Relaxed point defects in AlW3O8 (P-1)

Each is one defect in a periodic cell, named by the atoms that it adds and removes. Nearby atoms may have rearranged, and its site needn't be the most stable one. Unless it was free, the lattice is the bulk crystal's, which may come from another functional.

One O vacancy (Al8O63W24), relaxed in r2SCAN+U:
95
Lattice="-0.1702 5.4106 9.1598 0.1315 -0.2245 18.4372 9.8485 5.2341 0.0796" pbc="T T T"
W 8.531 4.512 2.349
O 9.527 5.938 3.343
O 4.423 3.345 3.446
O 6.893 4.703 3.385
O 1.998 1.996 3.55
W 6.109 3.279 4.653
W 8.621 7.222 4.674
O 2.853 3.258 5.666
O 0.455 1.907 5.784
O 5.228 4.607 5.924
O 7.833 5.816 5.943
Al 3.588 4.456 6.901
W 6.171 6 6.963
O 7.004 4.467 7.937
O 1.977 4.585 7.87
O 4.394 3.248 8.05
O 4.399 5.91 7.993
O 9.45 5.762 8.054
O 9.217 8.628 8.073
O 2.01 1.839 8.214
O 6.84 7.225 8.227
W 1.026 3.411 9.231
W 3.664 7.261 9.2
W 6.046 3.255 9.278
W 8.722 7.116 9.25
O 2.897 3.311 10.253
O 7.719 8.693 10.257
O 0.525 1.91 10.42
O 0.326 4.824 10.433
O 5.334 7.275 10.42
O 5.347 4.621 10.5
O 7.771 5.929 10.609
O 2.713 6.062 10.57
W 3.61 4.498 11.521
Al 1.33 0.69 11.577
Al 6.161 6.08 11.575
Al 1.193 6.047 11.651
O 4.511 5.921 12.55
O 6.944 4.584 12.611
O 1.95 4.659 12.585
O 9.527 5.783 12.629
O 4.5 3.21 12.672
O 9.284 8.64 12.689
O 2.067 1.872 12.804
O 6.893 7.282 12.796
W 1.103 3.267 13.831
W 3.638 7.258 13.813
W 6.186 3.165 13.87
W 8.682 7.117 13.898
O 2.916 3.122 14.886
O 7.72 8.528 14.913
O 0.503 1.792 15.041
O 5.317 7.179 14.997
O 5.273 4.478 15.132
O 0.231 4.641 15.058
O 2.855 5.845 15.066
O 7.913 5.695 15.159
Al 3.661 4.33 16.101
W 1.207 6.014 16.096
Al 8.454 9.726 16.141
W 6.236 5.87 16.158
O 2.037 4.455 16.99
O 7.077 4.339 17.145
O 4.436 5.783 17.187
O 4.463 3.133 17.287
O 9.514 5.627 17.28
O 9.269 8.531 17.305
O 6.777 7.133 17.396
O 2.093 1.714 17.468
W 1.103 3.367 18.448
W 8.779 7.016 18.445
W 3.731 7.138 18.391
W 6.128 3.151 18.508
O 2.946 3.186 19.489
O 7.727 8.576 19.481
O 5.378 7.16 19.636
O 5.406 4.508 19.713
O 0.366 4.666 19.713
O 7.836 5.837 19.83
O 2.782 5.956 19.761
W 3.63 4.426 20.743
W 8.427 9.782 20.733
Al 6.214 5.968 20.785
O 1.978 4.606 21.769
O 4.581 5.81 21.769
O 9.365 8.484 21.885
O 6.955 7.161 22.019
W 1.186 3.199 23.025
W 3.691 7.118 23.054
O 7.81 8.411 24.117
O 5.389 7.073 24.24
O 0.333 4.514 24.3
O 2.927 5.72 24.325
W 1.27 5.915 25.366
Al 8.536 9.617 25.353
